Relaxed structures from a DFT study of interstitial H near the interface of Si4O5N2 on Si(001)

They can include metastable forms and reference structures, such as a clean host or a free molecule. Learned potentials proposed many of the starting structures, and made any amorphous part.

A periodic cell (H7N22O54Si154, charge -1), relaxed in r2SCAN:
237
Lattice="11.5491 0 0 0 11.5491 0 -0.5436 -0.5228 28.8671" pbc="T T T"
O 10.896 7.292 0.157
O 0.382 11.346 0.284
O 3.292 11.321 0.309
Si 10.287 11.416 0.483
Si 2.184 3.551 0.63
Si 9.285 3.842 0.57
O 5.136 6.02 0.58
Si 4.559 7.531 0.642
Si 4.935 11.246 0.614
Si 5.19 3.28 0.814
Si 9.451 7.446 0.995
Si 2.258 7.587 1
Si 1.833 11.348 1.105
Si 9.547 1.784 1.8
O 5.539 8.068 1.829
Si 9.536 9.579 1.948
Si 5.456 5.233 2.027
Si 1.774 5.521 1.997
Si 5.474 1.453 2.121
Si 1.823 1.824 2.213
Si 9.354 5.517 2.224
Si 5.519 9.66 2.277
Si 1.804 9.421 2.366
Si 7.569 1.718 3.253
Si 11.341 1.855 3.397
Si 7.369 5.606 3.411
Si 11.388 5.557 3.409
Si 7.601 9.652 3.381
Si 3.627 5.557 3.487
Si 11.324 9.455 3.501
Si 3.681 1.722 3.614
Si 3.673 9.565 3.729
Si 7.481 3.649 4.724
Si 7.482 7.609 4.697
Si 7.567 -0.066 4.811
Si 11.365 3.702 4.841
Si 11.342 7.495 4.796
Si 11.348 11.447 4.773
Si 3.68 3.685 4.897
Si 3.681 7.509 4.859
Si 3.626 11.448 5.04
Si 9.404 3.701 6.146
Si 9.395 7.529 6.122
Si 1.653 -0.113 6.245
Si 9.463 -0.105 6.185
Si 1.73 3.683 6.222
Si 5.623 3.674 6.198
Si 1.72 7.532 6.175
Si 5.622 7.554 6.172
Si 5.641 11.43 6.214
Si 5.632 5.624 7.541
Si 9.409 5.626 7.527
Si 1.694 9.473 7.524
Si 5.6 9.479 7.538
Si 9.433 9.474 7.495
Si 1.709 1.785 7.602
Si 5.607 1.777 7.582
Si 9.444 1.801 7.559
Si 1.73 5.626 7.567
Si 3.663 1.762 8.914
Si 7.522 1.779 8.924
Si 3.682 5.635 8.908
Si 7.522 5.622 8.931
Si 11.343 5.633 8.918
Si 3.634 9.497 8.861
Si 7.525 9.48 8.89
Si 11.344 9.486 8.894
Si 11.352 1.788 8.952
Si 3.642 7.598 10.247
Si -0.184 -0.157 10.298
Si 3.647 -0.163 10.269
Si 7.513 -0.151 10.27
Si -0.184 3.703 10.295
Si 3.671 3.685 10.262
Si 7.515 3.69 10.282
Si -0.186 7.589 10.266
Si 7.514 7.567 10.261
Si 5.574 -0.16 11.619
Si 9.427 -0.151 11.641
Si 9.435 3.646 11.63
Si 1.76 3.675 11.645
Si 5.585 3.69 11.633
Si 5.569 7.648 11.595
Si 9.441 7.594 11.61
Si 1.754 -0.164 11.677
Si 1.733 7.578 11.658
Si 9.485 5.62 12.86
Si 5.499 5.698 12.866
Si 5.57 1.739 12.99
Si 9.443 1.737 13.046
Si 1.741 5.609 12.976
Si 9.409 9.499 13.019
Si 1.746 1.764 13.052
Si 1.789 9.482 13.086
Si 5.614 9.53 13.061
Si 7.499 5.78 14.032
Si -0.209 5.488 14.294
Si -0.217 9.488 14.346
Si -0.186 1.681 14.433
Si 7.476 1.721 14.373
Si 3.693 1.802 14.409
Si 3.655 5.724 14.356
Si 3.742 9.537 14.494
Si 7.538 9.625 14.486
Si 7.313 3.865 15.277
Si -0.166 7.47 15.504
Si 7.51 7.551 15.581
Si 3.634 3.785 15.702
Si -0.102 -0.251 15.841
Si 3.66 -0.07 15.849
Si 11.243 3.592 15.787
Si 3.74 7.595 15.861
Si 7.613 -0.025 16.044
Si 9.052 3.857 16.739
Si 5.607 4.448 16.8
Si 9.471 7.096 16.768
Si 5.753 6.81 16.936
Si 1.668 7.235 16.902
H 1.764 1.821 17.017
Si 1.73 3.308 17.002
Si 1.798 10.718 17.027
H 1.727 5.761 17.162
Si 5.549 -0.054 17.29
Si 9.703 -0.056 17.445
N 9.299 5.428 17.397
O 8.285 2.764 17.77
O 5.356 10.091 18.194
O 6.027 3.947 18.344
N 5.643 1.33 18.427
N 9.755 7.629 18.413
O 1.255 7.853 18.354
O 10.209 1.119 18.511
O 6.283 6.966 18.492
O 9.479 10.229 18.45
Si 6.886 2.588 18.599
O 1.981 3.718 18.582
Si 9.709 6.001 18.937
Si 1.829 -0.119 19.275
Si 9.385 8.937 19.417
O 11.131 5.44 19.468
Si 4.408 9.918 19.53
N 3.55 -0.122 19.596
O 3.407 8.633 19.593
Si 4.528 1.289 19.786
Si 1.794 8.373 19.768
N 1.04 1.455 19.887
Si 7.138 7.051 19.867
Si 10.867 1.311 19.997
Si 1.913 2.999 20.041
N 7.795 8.653 20.003
O 7.398 2.31 20.103
N 8.483 5.909 20.112
N 1.207 9.982 20.165
N 3.474 2.491 20.588
O 7.56 -0.32 20.797
Si 0.451 5.678 20.821
O 1.367 7.076 20.756
O 10.351 9.033 20.772
O 5.403 9.694 20.794
O 10.586 -0.002 20.893
O 10.157 2.497 20.869
H 6.147 6.821 20.92
O 1.311 4.257 20.99
Si 7.003 9.73 21.05
Si 7.048 1.167 21.221
Si -0.124 10.205 21.205
N 5.369 1.13 21.342
Si 9.009 5.625 21.716
N 10.739 5.849 22.03
H 2.915 0.47 22.097
Si 3.878 1.574 22.069
Si 9.263 2.652 22.234
O 8.626 4.135 22.219
O 8.008 1.631 22.439
O 8.089 6.664 22.561
O 7.303 9.252 22.59
O 0.441 10.407 22.729
Si 7.219 7.8 23.301
O 5.629 7.413 23.361
O 10.189 2.419 23.536
O 3.94 2.03 23.64
H 1.286 4.762 23.716
Si 10.949 6.151 23.71
O 10.789 7.737 24.069
Si 0.978 10.902 24.193
H 7.066 4.379 24.323
N 0.851 5.455 24.31
O 3.213 8.086 24.334
O 2.497 -0.075 24.378
O 9.644 5.525 24.468
O 0.062 0.575 24.715
Si 4.694 7.506 24.677
Si 3.569 1.033 24.908
Si 10.463 1.678 24.94
N 7.824 7.741 24.909
N 0.864 9.482 25.14
N 7.1 4.946 25.159
Si 8.375 6.08 25.308
Si 10.891 8.751 25.335
O 4.9 0.261 25.418
O 4.587 6.021 25.365
O 9.775 9.915 25.418
Si 2.185 8.501 25.542
O 9.175 0.924 25.576
N 5.367 8.613 25.812
O 10.924 2.817 25.979
Si 1.34 5.55 25.961
Si 7.048 8.825 26.02
N 7.258 10.547 26.012
O 3.022 1.95 26.126
Si 5.723 5.14 26.154
O 1.803 7.077 26.219
Si 8.884 11.017 26.223
O 2.47 4.471 26.391
Si 5.92 -0.087 26.645
O 10.86 7.918 26.718
O 2.952 9.379 26.651
N 5.09 3.667 26.782
N 8.856 6.15 26.938
Si 3.395 3.284 27.003
N -0.003 5.263 27.008
Si 4.446 9.096 27.164
O 6.478 1.292 27.294
Si -0.412 3.628 27.349
O 6.28 6.029 27.407
Si 10.444 6.513 27.419
O 7.442 8.378 27.54
O 9.215 11.019 27.817
Si 6.074 2.75 27.915
Si 7.612 6.792 27.938
N 5.093 10.532 27.875
O 0.722 2.825 28.164
O 4.367 7.882 28.21
O 7.439 3.437 28.447
O 9.906 3.624 28.365
H 1.195 7.318 28.514
N 3.184 2.982 28.718

A periodic cell (H7N22O54Si154, charge -1), relaxed in r2SCAN:
237
Lattice="11.5491 0 0 0 11.5491 0 -0.5436 -0.5228 28.8671" pbc="T T T"
O 10.903 7.308 0.161
O 0.39 11.334 0.284
O 3.304 11.312 0.317
Si 10.295 11.416 0.483
Si 2.193 3.546 0.618
Si 9.292 3.85 0.59
O 5.154 6.013 0.584
Si 4.573 7.522 0.643
Si 4.948 11.245 0.621
Si 5.205 3.281 0.812
Si 9.457 7.445 1
Si 2.273 7.568 1.005
Si 1.841 11.335 1.106
Si 9.559 1.78 1.805
O 5.562 8.062 1.821
Si 5.469 5.225 2.034
Si 1.784 5.503 2.003
Si 9.543 9.575 1.951
Si 5.488 1.452 2.12
Si 1.832 1.816 2.205
Si 9.354 5.519 2.24
Si 5.534 9.65 2.279
Si 1.815 9.404 2.363
Si 7.584 1.703 3.258
Si 11.355 1.839 3.4
Si 11.397 5.537 3.415
Si 7.374 5.593 3.429
Si 7.613 9.636 3.387
Si 3.639 5.535 3.493
Si 11.336 9.432 3.497
Si 3.693 1.707 3.61
Si 3.686 9.542 3.726
Si 7.496 3.627 4.734
Si 7.494 7.594 4.709
Si 7.584 -0.085 4.814
Si 11.357 7.474 4.799
Si 11.37 11.422 4.766
Si 3.7 3.661 4.906
Si 11.379 3.68 4.85
Si 3.696 7.488 4.863
Si 3.642 11.426 5.032
Si 9.412 7.5 6.128
Si 5.644 3.64 6.214
Si 1.748 3.654 6.229
Si 9.418 3.67 6.159
Si 1.736 7.505 6.177
Si 5.636 7.528 6.182
Si 1.672 11.405 6.239
Si 5.655 11.398 6.21
Si 9.488 11.41 6.177
Si 5.654 5.595 7.55
Si 9.426 5.598 7.537
Si 1.717 9.445 7.525
Si 9.459 9.444 7.497
Si 5.619 9.453 7.544
Si 1.73 1.747 7.602
Si 5.63 1.73 7.59
Si 9.468 1.753 7.558
Si 1.751 5.599 7.571
Si 3.683 1.715 8.916
Si 7.553 1.702 8.927
Si 3.704 5.6 8.913
Si 7.542 5.589 8.947
Si 11.363 5.598 8.923
Si 7.551 9.444 8.89
Si 11.369 9.448 8.897
Si 3.654 9.461 8.866
Si 11.375 1.741 8.953
Si 3.692 3.64 10.254
Si 7.544 3.62 10.251
Si -0.159 3.658 10.286
Si 7.548 7.548 10.274
Si -0.155 7.552 10.273
Si 3.671 7.563 10.254
Si -0.159 11.348 10.307
Si 3.669 11.342 10.282
Si 7.547 11.329 10.31
Si 1.781 3.628 11.637
Si 5.624 3.619 11.594
Si 9.452 3.595 11.602
Si 5.6 7.617 11.604
Si 9.48 7.566 11.627
Si 5.586 11.326 11.646
Si 1.764 7.517 11.664
Si 1.775 11.334 11.69
Si 9.476 11.332 11.683
Si 5.573 5.625 12.798
Si 9.509 5.565 12.825
Si 5.585 1.694 12.989
Si 9.461 1.707 13.038
Si 1.78 5.546 12.981
Si 1.759 1.715 13.053
Si 1.814 9.421 13.093
Si 9.485 9.439 13.101
Si 5.62 9.476 13.122
Si 7.539 5.744 14.006
Si -0.2 5.41 14.258
Si 3.756 5.603 14.276
Si -0.176 1.643 14.434
Si 3.704 1.729 14.409
Si 7.497 1.698 14.361
Si -0.116 9.333 14.453
Si 7.57 9.595 14.513
Si 3.715 9.398 14.55
Si 7.365 3.837 15.262
Si -0.008 7.27 15.607
Si 7.557 7.509 15.566
Si 3.692 3.711 15.695
Si 3.708 -0.149 15.843
Si -0.241 3.556 15.801
Si 3.733 7.372 15.836
Si -0.156 11.26 15.832
Si 7.632 -0.023 16.047
Si 9.105 3.846 16.723
Si 5.664 4.427 16.775
Si 9.522 7.079 16.76
Si 1.772 4.245 16.945
Si 5.791 6.781 16.919
H 1.738 1.635 17.045
Si 1.823 6.591 16.954
Si 1.732 0.138 17.112
Si 5.579 -0.024 17.297
N 9.283 5.416 17.395
Si 9.694 -0.029 17.477
O 8.339 2.746 17.758
H 0.674 8.03 17.872
O 5.346 10.14 18.208
O 6.091 3.963 18.334
N 5.673 1.367 18.416
N 9.69 7.633 18.423
O 0.694 8.846 18.423
O 10.28 1.138 18.522
O 2.025 3.673 18.484
O 6.285 6.976 18.485
O 9.409 10.271 18.473
Si 6.939 2.602 18.586
Si 9.648 6.001 18.935
O 11.079 5.449 19.45
O 3.248 8.804 19.442
Si 9.374 8.967 19.427
Si 1.836 0.067 19.486
Si 4.362 9.992 19.515
N 3.57 -0.011 19.612
Si 1.632 8.658 19.733
Si 4.56 1.391 19.78
Si 7.119 7.067 19.872
Si 10.859 1.424 20.031
N 1.034 1.607 20.006
Si 1.947 3.134 20.004
N 7.785 8.666 20.035
O 7.444 2.311 20.09
N 8.448 5.907 20.129
N 1.257 10.241 20.41
N 3.502 2.599 20.57
O 1.264 7.24 20.555
Si 0.434 5.8 20.75
O 7.507 -0.308 20.817
O 10.359 9.152 20.768
O 5.344 9.682 20.775
O 10.137 2.626 20.865
O 1.378 4.435 20.908
H 6.117 6.844 20.918
O 10.52 0.142 20.953
Si 6.951 9.739 21.055
Si 7.058 1.2 21.227
N 5.38 1.225 21.343
Si -0.195 10.357 21.295
Si 9.013 5.667 21.726
N 10.754 5.923 22.009
H 2.901 0.588 22.079
Si 3.887 1.672 22.061
Si 9.268 2.705 22.256
O 8.637 4.19 22.281
O 8.021 1.67 22.44
O 8.096 6.72 22.556
O 7.239 9.284 22.603
O 0.263 10.516 22.852
Si 7.206 7.827 23.308
O 5.625 7.408 23.372
O 10.211 2.417 23.538
O 3.958 2.08 23.647
H 1.329 4.833 23.698
Si 10.969 6.198 23.699
O 10.817 7.782 24.069
H 7.074 4.414 24.311
N 0.86 5.487 24.31
O 3.214 8.105 24.343
Si 0.948 10.971 24.265
O 2.483 -0.023 24.356
O 9.661 5.574 24.454
Si 4.693 7.515 24.688
O 0.087 0.65 24.863
Si 3.571 1.066 24.899
N 7.829 7.768 24.91
Si 10.442 1.721 24.976
N 7.112 4.972 25.153
N 0.875 9.523 25.173
Si 8.388 6.109 25.303
Si 10.9 8.786 25.343
O 4.888 0.272 25.416
O 4.589 6.03 25.375
O 9.781 9.947 25.418
O 9.146 0.947 25.572
Si 2.192 8.531 25.554
N 5.372 8.619 25.819
O 10.832 2.889 26.006
Si 1.349 5.576 25.964
Si 7.052 8.839 26.028
N 7.255 10.56 26.015
O 3.025 1.978 26.12
Si 5.736 5.154 26.154
O 1.806 7.105 26.225
Si 8.878 11.039 26.225
O 2.481 4.498 26.396
Si 5.914 -0.078 26.643
O 10.86 7.949 26.723
O 2.966 9.403 26.66
N 5.104 3.681 26.782
N 8.868 6.168 26.933
Si 3.406 3.306 27.002
N 0.01 5.296 27.014
Si 4.455 9.102 27.174
O 6.474 1.3 27.286
Si -0.414 3.67 27.372
O 6.293 6.038 27.41
Si 10.452 6.54 27.422
O 7.449 8.389 27.547
O 9.219 11.038 27.818
Si 6.09 2.76 27.912
Si 7.623 6.802 27.94
N 5.103 10.537 27.881
O 0.739 2.841 28.139
O 4.367 7.881 28.212
O 7.473 3.426 28.428
O 9.949 3.684 28.441
H 1.213 7.293 28.518
N 3.199 2.985 28.715

A periodic cell (H7N22O54Si154, charge +1), relaxed in r2SCAN:
237
Lattice="11.5491 0 0 0 11.5491 0 -0.5436 -0.5228 28.8671" pbc="T T T"
O 10.912 7.294 0.168
O 3.304 11.326 0.322
O 0.395 11.351 0.296
Si 10.301 11.422 0.492
Si 9.296 3.846 0.569
O 5.152 6.024 0.591
Si 4.945 11.25 0.626
Si 2.193 3.558 0.652
Si 4.571 7.533 0.652
Si 5.197 3.284 0.826
Si 9.466 7.448 1.004
Si 2.269 7.587 1.007
Si 1.845 11.351 1.115
Si 9.558 1.79 1.806
O 5.547 8.069 1.844
Si 5.47 5.236 2.035
Si 1.786 5.526 2.015
Si 9.547 9.583 1.952
Si 5.484 1.456 2.133
Si 1.833 1.827 2.227
Si 9.373 5.517 2.229
Si 5.529 9.661 2.285
Si 1.814 9.421 2.37
Si 7.581 1.721 3.257
Si 11.348 1.86 3.404
Si 7.385 5.605 3.415
Si 11.399 5.559 3.422
Si 7.613 9.653 3.382
Si 3.642 5.559 3.498
Si 11.333 9.456 3.504
Si 3.692 1.725 3.623
Si 3.681 9.566 3.734
Si 7.491 3.649 4.728
Si 7.493 7.612 4.696
Si 7.578 -0.066 4.81
Si 11.348 7.5 4.803
Si 11.357 11.449 4.773
Si 3.693 3.686 4.907
Si 11.373 3.704 4.852
Si 3.69 7.512 4.864
Si 3.633 11.449 5.043
Si 9.4 7.533 6.126
Si 1.659 -0.112 6.244
Si 9.471 -0.105 6.183
Si 1.74 3.683 6.229
Si 5.638 3.671 6.207
Si 9.409 3.701 6.155
Si 1.728 7.535 6.176
Si 5.633 7.555 6.171
Si 5.651 11.427 6.208
Si 5.642 5.627 7.539
Si 9.411 5.631 7.53
Si 1.7 9.476 7.522
Si 5.607 9.481 7.533
Si 9.437 9.48 7.498
Si 1.718 1.782 7.604
Si 5.62 1.765 7.582
Si 9.448 1.794 7.561
Si 1.737 5.63 7.567
Si 3.675 1.751 8.91
Si 7.53 1.76 8.933
Si 11.358 1.78 8.948
Si 3.692 5.635 8.902
Si 7.525 5.634 8.937
Si 11.346 5.635 8.914
Si 3.641 9.496 8.853
Si 7.525 9.491 8.889
Si 11.35 9.487 8.89
Si 3.683 3.678 10.245
Si 3.654 7.6 10.238
Si -0.181 -0.161 10.299
Si 3.657 -0.172 10.269
Si 7.512 -0.163 10.303
Si -0.183 3.699 10.279
Si 7.51 3.686 10.263
Si -0.181 7.591 10.26
Si 7.517 7.59 10.263
Si 9.427 3.648 11.599
Si 1.766 3.659 11.613
Si 5.589 3.694 11.622
Si 1.743 7.565 11.639
Si 9.449 7.624 11.606
Si 5.573 7.675 11.597
Si 1.762 -0.182 11.669
Si 5.559 -0.158 11.653
Si 9.444 -0.172 11.662
Si 9.449 5.629 12.807
Si 5.528 5.712 12.834
Si 1.763 5.586 12.937
Si 1.748 1.751 13.027
Si 5.554 1.764 13.005
Si 9.4 1.751 13.021
Si 1.803 9.459 13.074
Si 5.618 9.533 13.108
Si 9.446 9.491 13.079
Si 7.504 5.799 14.034
Si -0.227 5.467 14.189
Si 3.688 5.702 14.304
Si -0.201 1.6 14.367
Si 7.461 1.722 14.387
Si 3.661 1.791 14.425
Si -0.146 9.396 14.401
Si 3.713 9.484 14.52
Si 7.556 9.636 14.521
Si 7.263 3.875 15.253
Si -0.123 7.336 15.543
Si 10.992 3.546 15.574
Si 7.541 7.558 15.595
Si 3.656 3.806 15.705
Si -0.189 -0.272 15.828
Si 3.726 -0.092 15.835
Si 3.764 7.509 15.871
Si 7.614 -0.007 16.075
H 0.559 3.872 16.718
Si 8.953 3.875 16.752
Si 5.618 4.473 16.815
Si 9.49 7.076 16.793
Si 1.722 6.97 16.95
Si 1.736 0.204 17.039
H 1.697 1.703 17.024
Si 5.797 6.82 16.962
Si 2.017 4.527 17.217
Si 5.57 -0.035 17.331
N 9.305 5.408 17.422
Si 9.675 -0.037 17.492
O 8.267 2.749 17.778
O 1.356 7.921 18.233
O 5.351 10.111 18.216
O 6.028 3.958 18.352
N 9.779 7.622 18.427
O 10.25 1.131 18.529
N 5.633 1.346 18.454
O 6.296 6.975 18.517
O 9.48 10.229 18.466
Si 6.875 2.596 18.63
O 2.146 3.752 18.63
Si 9.71 5.993 18.965
Si 1.849 -0.036 19.381
Si 9.393 8.933 19.435
O 11.152 5.434 19.462
N 3.561 -0.103 19.635
O 3.414 8.669 19.579
Si 4.429 9.939 19.571
Si 1.803 8.403 19.713
Si 4.546 1.31 19.839
Si 7.145 7.055 19.905
Si 10.873 1.348 20.038
N 1.056 1.522 19.952
N 7.807 8.658 20.023
O 7.398 2.322 20.124
Si 1.961 3.045 20.104
N 8.489 5.909 20.131
N 1.188 10.015 20.077
N 3.506 2.512 20.64
O 1.353 7.11 20.671
O 7.576 -0.307 20.799
Si 0.443 5.709 20.836
O 10.378 9.04 20.77
O 5.423 9.703 20.819
O 10.611 0.017 20.907
O 10.149 2.527 20.887
H 6.141 6.823 20.942
O 1.332 4.306 21.002
Si 7.028 9.742 21.081
Si -0.106 10.216 21.202
Si 7.068 1.174 21.252
N 5.389 1.133 21.376
Si 9.012 5.646 21.749
N 10.747 5.876 22.036
H 2.941 0.487 22.125
Si 3.909 1.586 22.128
O 8.622 4.156 22.238
Si 9.268 2.679 22.272
O 8.026 1.642 22.462
O 8.093 6.706 22.551
O 7.327 9.278 22.613
O 0.53 10.395 22.688
Si 7.231 7.823 23.331
O 5.643 7.44 23.369
O 10.206 2.453 23.555
O 3.964 2.044 23.685
Si 10.96 6.169 23.731
H 1.203 4.68 23.77
O 10.804 7.753 24.074
Si 1.008 10.901 24.186
H 7.076 4.377 24.34
N 0.861 5.464 24.312
O 3.228 8.1 24.337
O 2.518 -0.065 24.387
O 9.639 5.54 24.453
O 0.064 0.57 24.653
Si 4.707 7.518 24.691
Si 3.583 1.034 24.95
Si 10.489 1.682 24.948
N 7.839 7.752 24.928
N 0.878 9.489 25.134
N 7.107 4.954 25.169
Si 8.382 6.086 25.326
Si 10.905 8.762 25.35
O 4.916 0.264 25.44
O 4.599 6.03 25.369
O 9.791 9.927 25.425
Si 2.2 8.508 25.547
O 9.201 0.933 25.584
N 5.38 8.621 25.827
O 10.985 2.807 25.981
Si 1.35 5.554 25.97
Si 7.061 8.835 26.044
N 7.275 10.556 26.027
O 3.025 1.948 26.159
Si 5.729 5.147 26.166
O 1.809 7.083 26.214
Si 8.901 11.028 26.235
O 2.477 4.472 26.394
Si 5.939 -0.081 26.669
O 10.875 7.921 26.725
O 2.962 9.386 26.659
N 5.096 3.674 26.794
N 8.87 6.154 26.949
Si 3.402 3.293 27.023
N 0.007 5.264 27.015
Si 4.456 9.104 27.178
O 6.496 1.301 27.31
Si -0.395 3.626 27.356
O 6.29 6.039 27.414
Si 10.458 6.516 27.431
O 7.457 8.383 27.56
O 9.232 11.03 27.827
Si 6.081 2.758 27.928
N 5.106 10.537 27.891
Si 7.623 6.795 27.951
O 0.727 2.831 28.193
O 4.375 7.889 28.223
O 9.898 3.609 28.339
O 7.435 3.456 28.472
H 1.206 7.312 28.52
N 3.191 2.995 28.737

A periodic cell (H7N22O54Si154, charge +1), relaxed in r2SCAN:
237
Lattice="11.5491 0 0 0 11.5491 0 -0.5436 -0.5228 28.8671" pbc="T T T"
O 10.913 7.292 0.169
O 0.397 11.349 0.295
O 3.305 11.322 0.32
Si 10.303 11.418 0.496
Si 9.296 3.842 0.569
O 5.152 6.021 0.589
Si 4.574 7.532 0.649
Si 4.947 11.25 0.622
Si 2.194 3.554 0.654
Si 5.195 3.28 0.826
Si 9.467 7.447 1.008
Si 2.274 7.584 1.009
Si 1.847 11.349 1.115
Si 9.562 1.787 1.809
O 5.557 8.069 1.835
Si 5.472 5.233 2.034
Si 1.791 5.523 2.018
Si 9.552 9.581 1.957
Si 5.487 1.453 2.133
Si 1.837 1.823 2.23
Si 9.377 5.513 2.229
Si 5.535 9.661 2.282
Si 1.818 9.419 2.372
Si 7.585 1.718 3.259
Si 11.353 1.856 3.408
Si 7.389 5.602 3.415
Si 11.404 5.557 3.425
Si 7.617 9.651 3.386
Si 3.648 5.558 3.5
Si 11.339 9.453 3.509
Si 3.697 1.721 3.627
Si 3.688 9.563 3.733
Si 7.497 3.646 4.729
Si 7.499 7.608 4.699
Si 7.583 -0.068 4.815
Si 11.356 7.497 4.808
Si 11.363 11.445 4.779
Si 3.699 3.683 4.91
Si 11.379 3.7 4.856
Si 3.698 7.51 4.867
Si 3.641 11.444 5.047
Si 9.407 7.53 6.13
Si 9.477 -0.108 6.189
Si 1.747 3.68 6.232
Si 5.644 3.67 6.209
Si 9.415 3.698 6.158
Si 1.736 7.533 6.181
Si 5.641 7.553 6.176
Si 1.668 11.433 6.249
Si 5.658 11.424 6.216
Si 5.65 5.624 7.544
Si 9.42 5.628 7.534
Si 1.711 9.473 7.531
Si 5.619 9.478 7.543
Si 9.445 9.476 7.504
Si 1.727 1.778 7.609
Si 5.627 1.766 7.587
Si 9.455 1.791 7.566
Si 1.747 5.627 7.572
Si 3.684 1.753 8.918
Si 7.537 1.758 8.938
Si 3.701 5.633 8.909
Si 7.534 5.629 8.942
Si 11.356 5.631 8.918
Si 3.654 9.494 8.864
Si 7.538 9.487 8.902
Si 11.358 9.484 8.897
Si 11.366 1.778 8.952
Si 3.665 7.595 10.248
Si -0.174 -0.163 10.305
Si 3.673 -0.17 10.276
Si 7.523 -0.163 10.312
Si -0.171 3.696 10.286
Si 3.687 3.68 10.256
Si 7.521 3.682 10.27
Si -0.17 7.586 10.265
Si 7.532 7.581 10.274
Si 9.44 3.641 11.607
Si 1.772 3.66 11.63
Si 5.599 3.688 11.626
Si 1.752 7.561 11.647
Si 9.465 7.608 11.619
Si 5.586 7.663 11.607
Si 1.774 -0.175 11.666
Si 5.574 -0.16 11.667
Si 9.452 -0.159 11.673
Si 9.486 5.613 12.827
Si 5.536 5.699 12.847
Si 1.764 1.746 13.038
Si 5.568 1.765 13.019
Si 9.436 1.758 13.044
Si 1.762 5.591 12.96
Si 1.819 9.466 13.065
Si 5.622 9.52 13.117
Si 9.45 9.492 13.07
Si 7.525 5.774 14.029
Si -0.217 5.436 14.241
Si 3.696 5.677 14.316
Si -0.173 1.651 14.395
Si 7.484 1.736 14.392
Si 3.676 1.804 14.436
Si -0.139 9.435 14.374
Si 3.716 9.468 14.529
Si 7.567 9.627 14.525
Si 7.299 3.884 15.3
Si -0.093 7.385 15.503
Si 7.512 7.531 15.59
Si 3.603 3.801 15.742
Si -0.179 -0.252 15.818
Si 3.736 -0.1 15.828
Si -0.24 3.545 15.767
Si 3.726 7.483 15.877
Si 7.619 -0.005 16.064
Si 9.072 3.759 16.702
Si 9.513 7.21 16.747
Si 5.596 4.449 16.826
Si 1.685 6.884 16.95
Si 1.747 0.173 17.037
H 1.719 1.672 17.043
Si 5.76 6.801 16.96
Si 1.7 4.358 17.07
H 10.616 5.246 17.248
Si 5.579 -0.036 17.324
N 9.605 5.389 17.39
Si 9.676 -0.026 17.476
O 8.304 2.768 17.802
O 5.373 10.117 18.227
O 1.345 7.823 18.263
N 5.643 1.353 18.439
O 6.051 3.966 18.365
N 9.719 7.664 18.416
O 10.248 1.129 18.528
O 6.306 6.973 18.503
O 9.443 10.251 18.466
Si 6.891 2.598 18.628
O 1.964 3.709 18.559
Si 9.732 6.079 19.018
Si 1.841 -0.052 19.374
Si 9.352 8.976 19.449
O 11.168 5.518 19.48
O 3.413 8.671 19.546
N 3.557 -0.1 19.621
Si 4.424 9.945 19.561
Si 1.809 8.378 19.71
Si 4.534 1.325 19.809
Si 7.119 7.067 19.904
Si 10.864 1.326 20.041
N 1.042 1.489 19.962
Si 1.92 3.038 20.045
N 7.777 8.668 20.04
O 7.407 2.315 20.122
N 8.479 5.916 20.113
N 1.183 9.991 20.067
N 3.482 2.531 20.58
O 1.378 7.117 20.724
O 7.547 -0.305 20.819
O 10.363 9.03 20.763
O 5.392 9.703 20.833
O 10.591 -0.009 20.9
O 10.142 2.507 20.892
Si 0.469 5.72 20.864
H 6.119 6.81 20.936
O 1.322 4.299 20.982
Si 6.993 9.749 21.102
Si -0.107 10.2 21.194
Si 7.045 1.184 21.254
N 5.364 1.163 21.356
Si 9.009 5.643 21.747
N 10.743 5.875 22.039
H 2.894 0.531 22.092
Si 3.876 1.618 22.092
O 8.612 4.153 22.216
Si 9.254 2.672 22.27
O 8.002 1.649 22.468
O 8.086 6.714 22.527
O 7.304 9.277 22.628
O 0.529 10.384 22.678
Si 7.221 7.815 23.333
O 5.637 7.421 23.367
O 10.185 2.46 23.56
O 3.947 2.055 23.658
Si 10.952 6.162 23.737
H 1.15 4.631 23.795
O 10.803 7.744 24.085
Si 1.006 10.9 24.174
N 0.853 5.451 24.31
O 3.226 8.097 24.331
O 2.516 -0.062 24.367
H 7.074 4.361 24.353
O 9.621 5.533 24.441
O 0.057 0.569 24.63
Si 4.702 7.512 24.691
Si 3.581 1.042 24.927
Si 10.486 1.68 24.946
N 7.834 7.745 24.925
N 0.876 9.492 25.128
N 7.1 4.952 25.172
Si 8.375 6.081 25.33
O 4.916 0.274 25.421
O 4.593 6.029 25.376
Si 10.905 8.763 25.355
O 9.788 9.923 25.427
Si 2.196 8.508 25.539
O 9.204 0.931 25.592
N 5.377 8.62 25.82
O 10.996 2.802 25.977
Si 1.346 5.549 25.968
Si 7.058 8.834 26.04
N 7.272 10.556 26.021
O 3.024 1.951 26.141
Si 5.724 5.146 26.172
O 1.799 7.081 26.199
Si 8.898 11.024 26.239
O 2.473 4.47 26.395
Si 5.933 -0.078 26.656
O 10.877 7.924 26.732
O 2.958 9.381 26.653
N 5.092 3.673 26.796
N 8.871 6.156 26.948
Si 3.399 3.288 27.019
N 0.004 5.261 27.015
Si 4.452 9.103 27.173
O 6.492 1.301 27.3
Si -0.396 3.622 27.355
O 6.291 6.039 27.415
Si 10.459 6.516 27.433
O 7.456 8.383 27.555
O 9.228 11.022 27.83
Si 6.078 2.754 27.929
N 5.1 10.54 27.88
Si 7.624 6.796 27.953
O 0.722 2.83 28.198
O 4.374 7.888 28.218
O 9.888 3.6 28.326
O 7.43 3.451 28.477
H 1.211 7.306 28.521
N 3.189 2.986 28.733
